Relaxed structures from a DFT study of interstitial C near the interface of SiO2 on the polar faces of 4H-SiC

They can include metastable forms and reference structures, such as a clean host or a free molecule. Learned potentials proposed many of the starting structures, and made any amorphous part.

A periodic cell (C92H8O63Si120, charge -2), relaxed in r2SCAN:
283
Lattice="11.0972 0 0 -0.4268 11.089 0 -0.8096 0.6209 25.9901" pbc="T T T"
C 4.058 4.64 0.479
C 4.925 1.638 0.612
C 3.168 7.628 0.6
C 10.845 0.107 0.73
C 7.957 1.04 0.702
C 1.878 2.383 0.722
C 7.03 3.893 0.74
C 0.967 5.303 0.704
C 6.158 6.865 0.667
C 8.275 9.024 0.675
C 5.3 9.815 0.748
C 2.31 10.56 0.721
C 10.008 3.053 0.753
C 9.179 6.069 0.786
C 0.176 8.288 0.772
Si 3.617 2.901 1.206
Si 2.75 5.858 1.151
Si 7.03 10.319 1.246
Si 6.593 2.177 1.314
Si 5.738 5.134 1.271
Si 7.851 7.322 1.337
Si 4.878 8.086 1.309
Si 1.887 8.819 1.317
Si 4.029 11.042 1.328
Si 1.452 0.661 1.351
Si 0.599 3.578 1.359
Si 8.733 4.323 1.361
Si -0.23 6.586 1.417
Si 9.98 9.498 1.361
Si 9.63 1.361 1.465
C 3.611 2.904 3.118
C 2.747 5.851 3.092
C 1.46 0.668 3.222
C 6.595 2.154 3.19
C 0.609 3.61 3.228
C 8.734 4.367 3.223
C 5.727 5.119 3.16
C 7.872 7.321 3.214
C 4.88 8.069 3.182
C 1.894 8.806 3.195
C 9.995 9.522 3.238
C 7.035 10.309 3.156
C 4.029 11.033 3.195
C 9.605 1.383 3.29
C -0.227 6.575 3.265
Si 6.169 0.426 3.82
Si 3.176 1.179 3.816
Si 8.313 2.639 3.843
Si 5.304 3.393 3.802
Si 2.328 4.136 3.788
Si 7.434 5.596 3.842
Si 4.446 6.343 3.81
Si 1.492 7.075 3.838
Si 6.587 8.573 3.826
Si 3.6 9.295 3.826
Si 0.207 1.896 3.903
Si 10.441 4.847 3.876
Si 9.577 7.807 3.881
Si 0.615 10.029 3.866
Si 8.721 10.754 3.886
C 6.167 0.415 5.691
C 3.173 1.174 5.696
C 8.333 2.647 5.693
C 5.307 3.388 5.681
C 2.324 4.145 5.676
C 10.44 4.857 5.75
C 7.437 5.598 5.729
C 4.451 6.344 5.711
C 1.487 7.076 5.729
C 6.585 8.57 5.722
C 3.597 9.277 5.694
C 0.2 1.899 5.774
C 9.579 7.812 5.759
C 0.618 10.032 5.757
C 8.717 10.761 5.763
Si 6.627 2.155 6.272
Si 3.587 2.909 6.313
Si 4.018 10.999 6.304
Si 1.486 0.675 6.397
Si 9.575 1.403 6.389
Si 0.637 3.633 6.374
Si 8.727 4.362 6.367
Si 5.722 5.104 6.357
Si 2.759 5.844 6.377
Si -0.22 6.582 6.371
Si 7.857 7.33 6.367
Si 4.878 8.072 6.374
Si 1.908 8.799 6.382
Si 10.004 9.539 6.401
Si 7.002 10.29 6.397
C 6.655 2.164 8.074
C 3.995 10.992 8.138
C 3.573 2.906 8.166
C 8.73 4.364 8.239
C 5.717 5.11 8.241
C -0.215 6.589 8.244
C 7.855 7.337 8.239
C 1.478 0.676 8.287
C 9.567 1.397 8.259
C 0.642 3.633 8.251
C 2.763 5.836 8.276
C 4.883 8.088 8.271
C 1.906 8.799 8.272
C 10.005 9.544 8.281
C 6.997 10.296 8.288
Si 4.921 1.661 8.607
Si 6.975 3.835 8.835
Si 9.158 6.112 8.834
Si 7.815 0.946 8.942
Si 1.928 2.408 8.917
Si 10.034 3.11 8.857
Si 4.036 4.567 8.926
Si 1.055 5.349 8.911
Si 6.149 6.836 8.899
Si 3.192 7.567 8.92
Si 0.199 8.31 8.904
Si 8.281 9.061 8.911
Si 2.352 10.538 8.902
Si -0.666 11.282 8.916
Si 5.279 9.861 8.95
C 5.367 1.6 10.216
C 10.056 3.103 10.722
C 7.009 3.862 10.699
C 9.17 6.119 10.686
C 1.912 2.426 10.839
C 1.055 5.348 10.824
C 6.161 6.823 10.8
C 3.196 7.561 10.833
C 0.201 8.302 10.796
C 8.296 9.046 10.806
C 2.359 10.524 10.808
C -0.631 11.277 10.81
C 7.949 0.917 10.868
C 4.034 4.58 10.85
C 5.295 9.8 10.875
Si 8.732 4.352 11.136
Si 1.512 0.682 11.421
Si 6.595 2.136 11.437
Si 5.778 5.064 11.41
Si -0.251 6.567 11.403
Si 7.881 7.298 11.396
Si 1.908 8.804 11.43
Si 10.019 9.552 11.403
Si 9.622 1.423 11.481
C 4.754 1.633 11.538
Si 0.604 3.626 11.463
Si 2.77 5.833 11.47
Si 4.905 8.06 11.489
Si 7.023 10.3 11.461
Si 3.54 2.932 11.689
Si 4.002 10.965 11.658
C 8.748 4.327 12.864
C 1.501 0.677 13.296
C 5.822 5.064 13.308
C -0.279 6.538 13.308
C 7.905 7.269 13.3
C 1.882 8.789 13.318
C 10.023 9.56 13.28
C 0.569 3.631 13.432
C 2.776 5.853 13.389
C 4.918 8.028 13.447
C 7.029 10.272 13.359
C 9.618 1.453 13.462
C 6.69 2.17 13.508
C 3.542 2.959 13.644
C 4.012 10.894 13.576
Si 7.649 5.432 13.826
Si 10.206 4.801 13.875
Si 4.551 6.276 13.949
Si 1.421 7.072 13.913
Si 9.601 7.815 13.857
Si 0.627 10.044 13.902
Si 8.737 10.783 13.945
Si 6.183 0.42 14.02
Si 3.18 1.134 14.034
Si 0.241 1.876 14.01
Si 8.38 2.872 13.954
Si 5.373 3.389 14.017
Si 6.662 8.52 13.979
Si 2.224 4.207 14.119
Si 3.554 9.175 14.112
C 8.775 4.449 15.19
H 1.264 7.139 15.365
O 9.544 7.946 15.499
O 4.737 6.144 15.598
O 6.989 8.553 15.626
O 0.661 10.204 15.561
O 8.743 10.517 15.589
O 2.954 1.008 15.675
O 0.43 1.66 15.688
O 5.548 3.629 15.665
O 1.889 4.534 15.725
O 3.285 8.852 15.72
O 5.659 11.451 15.654
Si 8.487 9.004 16.139
Si 1.517 0.535 16.25
H 8.773 4.522 16.275
Si 5.153 4.904 16.56
H 10.394 1.756 17.08
Si 6.216 0.733 17.187
Si 2.356 5.116 17.155
O 2.4 6.727 17.231
Si 3.057 8.208 17.182
O 7.432 1.782 17.356
O 3.839 4.532 17.442
O 6.219 5.302 17.715
O 8.736 8.955 17.72
O 4.878 1.456 17.781
O 4.528 8.156 17.849
O 1.195 11.497 17.862
O 10.02 1.566 17.956
O 6.06 10.413 17.967
O 2.089 9.098 18.137
Si 8.603 2.162 18.39
O 1.468 4.54 18.387
O 8.699 3.783 18.545
O 8.932 6.487 18.734
Si 5.555 9.055 18.691
Si 8.373 7.996 18.958
Si 1.464 10.331 18.97
O 6.765 8.065 19.103
Si 4.549 2.204 19.177
O 2.981 2.567 19.338
Si 5.853 5.04 19.302
O 5.463 3.482 19.471
Si 8.679 5.081 19.509
Si 1.867 3.668 19.696
O 0.045 10.024 19.674
O 8.172 1.454 19.786
H 4.807 5.923 19.809
O 4.809 9.518 20.04
O 7.21 5.229 20.175
O 2.478 10.684 20.213
O 4.973 1.143 20.317
O 0.515 2.966 20.256
O 9.03 8.6 20.296
O 9.792 4.87 20.659
Si 4.035 10.755 20.703
Si 10.075 9.702 20.834
O 2.423 4.628 20.913
Si 8.657 1.173 21.289
Si -0.537 3.606 21.323
O 9.247 10.998 21.339
O 1.04 6.702 21.742
O 9.489 2.491 21.754
O -0.24 9.036 22.087
O 7.333 0.931 22.207
Si 1.634 5.254 22.188
O 4.497 10.667 22.256
O 0.386 4.236 22.522
Si 0.185 7.641 22.751
Si 5.611 11.531 23.073
O 9.952 6.8 23.181
O 2.516 5.539 23.512
O 5.221 1.595 23.819
O 1.135 7.914 24.037
O 8.827 4.463 24.072
O 4.076 3.708 24.186
O 3.93 8.182 24.241
O 6.667 8.257 24.241
O 2.617 1.578 24.327
O 9.773 2.037 24.299
O 5.075 5.993 24.28
O 2.375 10.112 24.299
O 8.701 10.38 24.302
O 6.157 10.664 24.307
O -0.007 11.238 24.297
Si 9.58 5.881 24.453
Si 3.672 5.186 24.597
Si 4.06 2.216 24.73
Si 2.438 8.561 24.75
Si 5.318 7.516 24.796
Si 7.313 9.672 24.82
Si 1.492 11.317 24.875
Si 9.63 11.626 24.865
Si 8.798 3.125 25.023
O 7.448 2.14 25.289
O -0.103 5.675 25.261
O 8.535 6.772 25.324
H 0.981 3.016 25.618
H 6.254 4.507 25.636
H 4.46 10.442 25.647
H -0.663 8.862 25.668

A periodic cell (C92H8O63Si120, charge -2), relaxed in r2SCAN:
283
Lattice="11.0972 0 0 -0.4268 11.089 0 -0.8096 0.6209 25.9901" pbc="T T T"
C 4.063 4.606 0.499
C 4.93 1.607 0.626
C 3.171 7.593 0.606
C 10.849 0.081 0.735
C 7.96 1.011 0.711
C 1.886 2.353 0.734
C 0.971 5.272 0.706
C 6.157 6.832 0.679
C 8.272 8.997 0.674
C 2.316 10.528 0.731
C 10.014 3.023 0.761
C 7.032 3.86 0.755
C 9.181 6.037 0.792
C 0.18 8.257 0.775
C 5.303 9.784 0.757
Si 3.624 2.868 1.224
Si 2.753 5.823 1.161
Si 6.596 2.145 1.33
Si 5.74 5.1 1.287
Si 7.852 7.291 1.337
Si 4.878 8.054 1.318
Si 1.893 8.785 1.322
Si 7.032 10.29 1.255
Si 4.033 11.011 1.341
Si 1.458 0.63 1.358
Si 0.606 3.549 1.366
Si 8.736 4.288 1.374
Si -0.227 6.555 1.418
Si 9.98 9.468 1.355
Si 9.631 1.334 1.474
C 3.619 2.866 3.139
C 2.75 5.81 3.103
C 1.465 0.633 3.229
C 6.594 2.118 3.21
C 0.617 3.577 3.236
C 8.733 4.324 3.239
C 5.729 5.08 3.176
C 7.872 7.286 3.213
C 4.878 8.037 3.194
C 1.903 8.768 3.2
C 9.993 9.487 3.228
C 7.032 10.278 3.168
C 4.033 11.001 3.212
C 9.6 1.355 3.302
C -0.225 6.539 3.264
Si 6.169 0.396 3.845
Si 3.183 1.144 3.837
Si 5.31 3.355 3.829
Si 2.339 4.093 3.809
Si 7.437 5.561 3.85
Si 4.447 6.307 3.817
Si 1.495 7.035 3.838
Si 6.589 8.538 3.828
Si 3.603 9.269 3.846
Si 0.207 1.862 3.901
Si 8.299 2.6 3.876
Si 10.442 4.811 3.878
Si 9.578 7.771 3.875
Si 0.614 9.986 3.854
Si 8.724 10.719 3.885
C 6.167 0.385 5.728
C 3.181 1.137 5.724
C 8.299 2.6 5.746
C 5.315 3.35 5.717
C 2.341 4.092 5.707
C 10.438 4.815 5.746
C 7.439 5.561 5.735
C 4.452 6.307 5.713
C 1.492 7.029 5.724
C 9.579 7.772 5.749
C 6.586 8.533 5.721
C 3.602 9.26 5.727
C 0.615 9.979 5.73
C 0.197 1.862 5.764
C 8.721 10.723 5.759
Si 1.475 0.616 6.363
Si 9.579 1.365 6.386
Si 6.589 2.108 6.364
Si 3.614 2.862 6.369
Si 0.636 3.595 6.37
Si 8.728 4.326 6.378
Si 5.725 5.076 6.369
Si 2.763 5.804 6.387
Si -0.22 6.542 6.366
Si 7.861 7.294 6.363
Si 4.879 8.032 6.371
Si 1.901 8.753 6.372
Si 10.007 9.496 6.389
Si 7.011 10.248 6.393
Si 4.029 10.983 6.366
C 1.467 0.604 8.214
C 9.576 1.366 8.249
C 6.586 2.104 8.229
C 3.618 2.856 8.246
C 0.647 3.595 8.23
C 8.734 4.326 8.246
C 5.719 5.079 8.246
C -0.216 6.546 8.229
C 7.858 7.304 8.23
C 1.898 8.746 8.246
C 4.021 10.973 8.234
C 2.763 5.801 8.277
C 4.881 8.031 8.257
C 10.005 9.5 8.263
C 7.007 10.257 8.274
Si 1.911 2.329 8.841
Si 9.162 6.085 8.832
Si 7.867 0.902 8.918
Si 4.879 1.605 8.88
Si 10.061 3.077 8.882
Si 6.991 3.834 8.851
Si 1.057 5.312 8.919
Si 6.16 6.802 8.901
Si 3.182 7.53 8.927
Si 0.191 8.265 8.898
Si 8.289 9.024 8.903
Si 5.295 9.757 8.929
Si 2.317 10.474 8.884
Si -0.666 11.234 8.903
Si 4.029 4.565 8.971
C 4.837 1.568 10.733
C 1.976 2.21 10.652
C 10.136 3.087 10.731
C 6.998 3.848 10.698
C 9.162 6.105 10.676
C 7.841 0.937 10.823
C 1.061 5.364 10.803
C 6.182 6.834 10.793
C 3.186 7.569 10.825
C 0.174 8.27 10.786
C 8.284 9.041 10.79
C 5.288 9.764 10.82
C 2.29 10.437 10.75
C -0.691 11.242 10.787
C 4.086 4.714 10.862
Si 8.782 4.32 11.111
Si 1.494 0.621 11.388
Si 9.597 1.438 11.44
C 3.423 1.885 11.364
Si 6.519 2.178 11.438
Si 5.798 5.11 11.423
Si -0.258 6.537 11.403
Si 7.886 7.3 11.388
Si 1.882 8.772 11.407
Si 9.999 9.533 11.39
Si 6.988 10.283 11.427
Si 2.744 5.861 11.499
Si 4.896 8.061 11.458
Si 3.934 11.028 11.464
Si 0.91 3.626 11.561
Si 3.314 3.477 12.072
C 8.739 4.355 12.835
C 1.45 0.711 13.259
C 5.825 5.12 13.318
C -0.285 6.545 13.315
C 7.903 7.294 13.287
C 1.867 8.831 13.287
C 10.007 9.569 13.264
C 7.01 10.298 13.322
C 9.567 1.464 13.428
C 6.581 2.207 13.397
C 2.77 5.93 13.442
C 4.914 8.082 13.407
C 4.019 11.005 13.391
C 0.541 3.644 13.509
Si 7.64 5.463 13.811
Si 9.596 7.829 13.848
Si 6.149 0.448 13.948
Si 3.17 1.221 13.893
Si 8.341 2.893 13.873
C 3.624 3.083 13.915
Si 10.188 4.795 13.88
Si 1.408 7.128 13.932
Si 0.608 10.079 13.878
Si 8.719 10.795 13.915
Si 0.203 1.893 14.003
Si 4.548 6.343 13.956
Si 6.654 8.55 13.952
Si 3.552 9.26 14.015
Si 5.394 3.477 14.121
Si 2.19 4.276 14.18
C 8.7 4.438 15.157
H 1.216 7.255 15.377
O 9.526 7.961 15.488
O 0.639 10.202 15.538
O 6.061 0.452 15.581
O 2.958 0.962 15.559
O 4.792 6.229 15.596
O 6.974 8.586 15.599
O 3.33 8.985 15.649
O 8.721 10.541 15.56
O 0.414 1.65 15.672
O 5.768 3.756 15.729
O 1.785 4.65 15.772
Si 8.475 9.03 16.116
Si 1.538 0.541 16.191
H 8.662 4.479 16.243
Si 5.208 5.005 16.578
Si 6.225 0.79 17.126
H 10.425 1.772 17.088
Si 3.102 8.309 17.107
Si 2.375 5.213 17.154
O 2.464 6.823 17.179
O 7.466 1.807 17.309
O 3.854 4.577 17.367
O 4.899 1.518 17.74
O 8.734 8.984 17.696
O 1.639 0.453 17.813
O 6.203 5.455 17.775
O 4.57 8.237 17.776
O 6.085 10.47 17.896
O 10.042 1.627 17.97
O 2.139 9.174 18.089
Si 8.607 2.192 18.377
O 1.535 4.686 18.443
O 8.661 3.813 18.556
Si 5.58 9.125 18.641
O 8.918 6.512 18.725
Si 8.378 8.029 18.937
Si 1.487 10.389 18.928
Si 4.567 2.266 19.137
O 6.773 8.133 19.098
O 2.999 2.629 19.296
Si 5.851 5.116 19.344
O 5.476 3.548 19.434
Si 8.669 5.114 19.515
Si 1.904 3.733 19.699
O 0.08 10.052 19.652
O 8.17 1.465 19.767
H 4.794 5.964 19.891
O 4.823 9.596 19.98
O 0.54 3.026 20.227
O 7.213 5.281 20.213
O 2.493 10.755 20.176
O 4.991 1.211 20.284
O 9.06 8.624 20.267
O 9.794 4.897 20.653
Si 4.049 10.822 20.66
Si -0.992 9.721 20.808
O 2.468 4.628 20.963
Si 8.674 1.186 21.267
Si -0.524 3.631 21.3
O 9.27 11.014 21.318
O 9.512 2.502 21.725
O 1.054 6.7 21.755
O -0.228 9.033 22.067
O 7.357 0.944 22.203
Si 1.646 5.255 22.212
O 4.505 10.712 22.215
O 0.387 4.242 22.521
Si 0.184 7.641 22.747
Si 5.629 11.536 23.058
O 9.955 6.795 23.188
O 2.506 5.536 23.553
O 5.243 1.585 23.838
O 1.124 7.914 24.042
O 8.838 4.437 24.077
O 4.059 3.682 24.195
O 3.932 8.148 24.246
O 2.628 1.545 24.338
O 9.776 2.009 24.295
O 5.078 5.958 24.298
O 6.668 8.225 24.254
O 2.394 10.087 24.314
O 8.705 10.353 24.308
O 6.16 10.633 24.274
O 0.001 11.208 24.308
Si 9.588 5.859 24.452
Si 3.671 5.159 24.617
Si 4.067 2.189 24.74
Si 5.318 7.484 24.806
Si 2.44 8.533 24.754
Si 7.31 9.649 24.815
Si 1.501 11.287 24.885
Si 9.634 11.599 24.867
Si 8.806 3.098 25.027
O 7.458 2.11 25.3
O -0.096 5.649 25.262
O 8.536 6.735 25.331
H 0.997 2.987 25.629
H 6.254 4.471 25.651
H -0.651 8.829 25.67
H 4.463 10.413 25.655

A periodic cell (C92H8O63Si120, charge -1, net moment 1 μB), relaxed in r2SCAN:
283
Lattice="11.0972 0 0 -0.4268 11.089 0 -0.8096 0.6209 25.9901" pbc="T T T"
C 4.054 4.647 0.484
C 4.924 1.644 0.626
C 3.164 7.638 0.607
C 10.843 0.119 0.744
C 7.954 1.049 0.716
C 1.876 2.392 0.735
C 0.964 5.311 0.708
C 6.153 6.873 0.68
C 8.272 9.034 0.688
C 2.31 10.57 0.735
C 10.003 3.061 0.763
C 7.025 3.9 0.754
C 9.176 6.076 0.796
C 0.175 8.298 0.783
C 5.297 9.824 0.763
Si 3.616 2.908 1.215
Si 2.746 5.867 1.152
Si 6.59 2.184 1.328
Si 5.732 5.14 1.278
Si 7.847 7.329 1.341
Si 4.872 8.094 1.319
Si 1.887 8.829 1.325
Si 7.027 10.328 1.256
Si 4.027 11.051 1.343
Si 1.451 0.671 1.361
Si 0.594 3.588 1.362
Si 8.728 4.328 1.373
Si -0.233 6.595 1.42
Si 9.977 9.508 1.367
Si 9.625 1.373 1.478
C 3.609 2.912 3.136
C 2.742 5.861 3.098
C 1.46 0.679 3.236
C 6.59 2.16 3.209
C 0.602 3.619 3.234
C 8.725 4.368 3.241
C 5.721 5.123 3.172
C 7.868 7.328 3.221
C 4.873 8.079 3.198
C 1.896 8.818 3.209
C 9.994 9.531 3.245
C 7.03 10.319 3.172
C 4.029 11.043 3.215
C 9.597 1.396 3.31
C -0.231 6.583 3.271
Si 6.167 0.436 3.841
Si 3.177 1.186 3.833
Si 5.305 3.397 3.819
Si 2.321 4.147 3.786
Si 7.429 5.603 3.846
Si 4.441 6.349 3.812
Si 1.487 7.087 3.839
Si 6.585 8.58 3.829
Si 3.599 9.312 3.847
Si 0.205 1.906 3.907
Si 8.295 2.643 3.873
Si 10.432 4.855 3.88
Si 9.574 7.815 3.881
Si 0.613 10.039 3.87
Si 8.72 10.761 3.889
C 6.171 0.421 5.724
C 3.181 1.182 5.725
C 8.299 2.643 5.744
C 5.307 3.389 5.709
C 2.309 4.162 5.673
C 7.431 5.604 5.735
C 4.446 6.348 5.715
C 1.48 7.095 5.733
C 6.584 8.573 5.728
C 3.601 9.304 5.731
C 0.199 1.91 5.78
C 10.425 4.865 5.756
C 9.575 7.821 5.761
C 0.618 10.045 5.762
C 8.72 10.766 5.769
Si 3.573 2.936 6.309
Si 1.487 0.684 6.399
Si 9.577 1.408 6.384
Si 6.591 2.143 6.352
Si 0.625 3.648 6.37
Si 8.713 4.369 6.375
Si 5.72 5.109 6.359
Si 2.747 5.862 6.369
Si -0.227 6.593 6.369
Si 7.857 7.334 6.363
Si 4.877 8.072 6.368
Si 1.904 8.817 6.39
Si 10.008 9.545 6.396
Si 7.01 10.288 6.396
Si 4.039 11.023 6.361
C 3.531 2.972 8.14
C 6.582 2.118 8.215
C 0.619 3.651 8.245
C 5.72 5.104 8.246
C -0.225 6.601 8.244
C 7.857 7.336 8.239
C 4.054 11.022 8.235
C 1.492 0.686 8.29
C 9.579 1.401 8.255
C 8.704 4.36 8.253
C 2.741 5.872 8.264
C 4.885 8.066 8.262
C 1.912 8.832 8.282
C 10.014 9.549 8.279
C 7.02 10.282 8.291
Si 4.79 1.739 8.752
Si 9.151 6.112 8.833
Si 7.872 0.925 8.92
Si 1.904 2.427 8.907
Si 10.023 3.123 8.851
Si 6.959 3.823 8.865
Si 4.013 4.623 8.897
Si 1.041 5.364 8.905
Si 6.159 6.822 8.893
Si 3.18 7.587 8.915
Si 0.205 8.321 8.902
Si 8.302 9.049 8.909
Si 5.31 9.79 8.923
Si 2.374 10.57 8.938
Si -0.648 11.28 8.909
C 4.489 1.994 10.429
C 10.017 3.109 10.715
C 6.974 3.794 10.732
C 9.157 6.11 10.687
C 7.991 0.881 10.837
C 1.796 2.473 10.822
C 3.986 4.724 10.813
C 1.032 5.371 10.82
C 6.181 6.778 10.793
C 3.187 7.603 10.826
C 0.205 8.308 10.795
C 8.322 9.028 10.805
C 5.362 9.675 10.833
C 2.385 10.542 10.841
C -0.608 11.271 10.802
Si 8.711 4.35 11.136
C 5.285 1.267 11.337
Si 1.522 0.708 11.411
Si 3.466 3.039 11.416
Si 5.751 5.052 11.399
Si -0.264 6.579 11.4
Si 7.885 7.287 11.397
Si 1.903 8.819 11.438
Si 10.035 9.551 11.403
Si 7.05 10.256 11.447
Si 9.658 1.415 11.458
Si 0.544 3.661 11.463
Si 2.734 5.905 11.461
Si 4.921 7.995 11.473
Si 6.816 2.115 11.618
Si 4.085 10.79 11.636
C 8.751 4.33 12.868
C 1.504 0.681 13.276
C 5.823 5.06 13.293
C -0.28 6.544 13.305
C 7.91 7.266 13.299
C 1.883 8.783 13.323
C 10.033 9.562 13.28
C 7.039 10.265 13.344
C 3.606 2.906 13.413
C 0.569 3.638 13.427
C 2.78 5.86 13.375
C 4.927 8.019 13.434
C 9.625 1.451 13.453
C 6.721 2.168 13.54
C 4.027 10.883 13.541
Si 7.649 5.435 13.826
Si 10.214 4.814 13.877
Si 4.557 6.271 13.945
Si 1.418 7.065 13.92
Si 9.604 7.82 13.859
Si 0.638 10.049 13.898
Si 8.749 10.779 13.944
Si 6.194 0.394 14.026
Si 3.191 1.132 13.962
Si 0.254 1.878 14.005
Si 8.416 2.888 13.981
Si 5.37 3.387 13.969
Si 2.266 4.183 14.036
Si 6.668 8.511 13.977
Si 3.557 9.159 14.107
C 8.78 4.453 15.197
H 1.249 7.116 15.37
O 9.548 7.951 15.495
O 0.706 10.226 15.548
O 2.978 1.075 15.607
O 5.468 3.591 15.616
O 4.767 6.131 15.586
O 6.992 8.555 15.617
O 8.744 10.518 15.583
O 5.662 11.434 15.646
O 0.447 1.667 15.678
O 2.034 4.445 15.669
O 3.306 8.842 15.712
Si 8.49 9.006 16.142
Si 1.564 0.562 16.23
H 8.78 4.522 16.281
Si 5.17 4.878 16.543
H 10.408 1.722 17.092
Si 2.396 5.076 17.12
Si 6.227 0.71 17.189
O 2.414 6.692 17.174
Si 3.061 8.181 17.174
O 7.447 1.759 17.34
O 3.881 4.537 17.465
O 6.274 5.241 17.668
O 8.745 8.952 17.716
O 4.888 1.433 17.77
O 1.263 11.495 17.834
O 4.526 8.134 17.851
O 6.069 10.382 17.948
O 10.024 1.513 17.957
O 2.074 9.064 18.112
O 1.482 4.494 18.326
Si 8.616 2.138 18.386
O 8.737 3.76 18.516
O 8.959 6.471 18.706
Si 5.568 9.026 18.687
Si 8.393 7.976 18.948
Si 1.483 10.317 18.95
O 6.782 8.033 19.079
Si 4.567 2.184 19.172
O 3.004 2.561 19.331
Si 5.889 5.007 19.265
O 5.498 3.453 19.451
Si 8.713 5.062 19.482
Si 1.879 3.658 19.669
H 4.845 5.905 19.747
O 0.056 10.041 19.651
O 8.166 1.448 19.782
O 4.844 9.496 20.042
O 7.241 5.206 20.141
O 0.53 2.952 20.23
O 2.506 10.651 20.187
O 4.991 1.119 20.306
O 9.057 8.582 20.279
O 9.818 4.854 20.637
Si 4.057 10.732 20.698
Si 10.09 9.698 20.817
O 2.418 4.643 20.872
Si 8.661 1.163 21.285
Si -0.517 3.588 21.306
O 9.244 10.982 21.321
O 9.508 2.475 21.741
O 1.041 6.699 21.739
O -0.222 9.036 22.07
O 7.339 0.928 22.209
Si 1.643 5.25 22.168
O 4.507 10.656 22.253
O 0.406 4.22 22.504
Si 0.192 7.642 22.748
Si 5.614 11.528 23.074
O 9.956 6.807 23.186
O 2.529 5.526 23.493
O 5.214 1.588 23.818
O 1.142 7.916 24.034
O 8.825 4.47 24.079
O 4.098 3.713 24.204
O 2.616 1.591 24.343
O 9.762 2.044 24.307
O 5.075 6.003 24.291
O 3.931 8.194 24.251
O 6.67 8.262 24.258
O 2.372 10.123 24.31
O 8.703 10.386 24.316
O 6.157 10.671 24.317
O -0.009 11.251 24.312
Si 9.58 5.888 24.457
Si 3.674 5.19 24.595
Si 4.066 2.218 24.738
Si 5.316 7.526 24.806
Si 2.437 8.571 24.753
Si 7.313 9.68 24.83
Si 1.491 11.329 24.886
Si 9.626 11.636 24.875
Si 8.79 3.133 25.031
O 7.439 2.15 25.304
O -0.103 5.679 25.266
O 8.536 6.775 25.335
H 0.983 3.023 25.63
H 6.248 4.51 25.65
H -0.659 8.873 25.678
H 4.456 10.452 25.661
